Relaxed structures from a DFT study of the aqueous cleavage of the Si-As bond of SiH2(OH)-AsH2 (a cluster model of arsenic-doped silicon) by water; 3 further explicit waters

They can include metastable forms and fragments. Learned potentials proposed many of the starting structures.

The reactants' complex (1 As, 13 H, 5 O and 1 Si atoms, singlet), relaxed in B3LYP-D4 in a continuum of water:
20
pbc="F F F"
O 0.925 -0.375 1.51
Si -0.607 -0.61 2.103
As -2.226 -0.381 0.374
O 1.486 2.033 0.272
O -0.046 -1.003 -2.382
O 0.213 1.709 -2.128
O 1.752 -1.849 -0.525
H 1.244 -0.977 0.772
H -0.767 0.389 3.186
H -0.746 -1.976 2.675
H -2.148 1.142 0.388
H -3.379 -0.426 1.374
H 1.298 1.209 0.781
H 1.142 2.753 0.821
H -0.896 -1.197 -1.954
H 0.035 -0.017 -2.313
H -0.667 2.109 -2.062
H 0.636 1.872 -1.247
H 1.643 -2.804 -0.402
H 1.109 -1.6 -1.241

The products' complex (1 As, 13 H, 5 O and 1 Si atoms, singlet), relaxed in B3LYP-D4 in a continuum of water:
20
pbc="F F F"
O 0.334 0.142 -2.427
Si -1.074 -0.637 -2.075
As -1.383 1.603 1.569
O 0.063 -1.938 1.251
O -0.863 -2.05 -1.264
O 1.498 1.416 -0.31
O 2.553 -0.861 0.851
H 0.783 0.643 -1.702
H -1.681 -0.996 -3.372
H -1.946 0.267 -1.286
H -2.609 2.282 0.977
H -1.613 2.162 2.967
H -2.116 0.3 1.856
H -0.431 -1.247 1.721
H -0.544 -2.016 -0.319
H 0.977 -1.569 1.149
H 1.985 2.244 -0.447
H 0.749 1.641 0.283
H 2.291 -0.021 0.409
H 3.028 -1.365 0.172

An intermediate (1 As, 13 H, 5 O and 1 Si atoms, singlet), relaxed in B3LYP-D4 in a continuum of water:
20
pbc="F F F"
O 1.113 -0.881 0.534
Si -0.043 -1.83 1.228
As 0.56 -0.605 -2.893
O -1.575 -1.289 0.88
O 1.866 1.735 0.861
O 0.097 1.928 -1.029
O -2.1 1.347 0.188
H 1.066 -0.765 -0.448
H 0.157 -1.683 2.68
H 0.065 -3.228 0.759
H 1.827 -1.317 -2.403
H -0.351 -1.65 -2.239
H -2.25 1.888 0.98
H -2.07 -1.749 0.182
H 0.808 1.944 -0.297
H 1.686 0.772 0.973
H 0.297 1.061 -1.616
H 1.587 2.151 1.692
H -1.951 0.431 0.518
H -0.79 1.74 -0.549

A reactant or product on its own (4 H, 2 O and 1 Si atoms, singlet), relaxed in B3LYP-D4 in a continuum of water:
7
pbc="F F F"
O 0.505 1.329 0.428
Si -0.413 0.095 -0.174
O 0.487 -1.101 -0.873
H 0.934 1.222 1.292
H -1.244 -0.478 0.908
H -1.193 0.689 -1.272
H 0.925 -1.757 -0.309
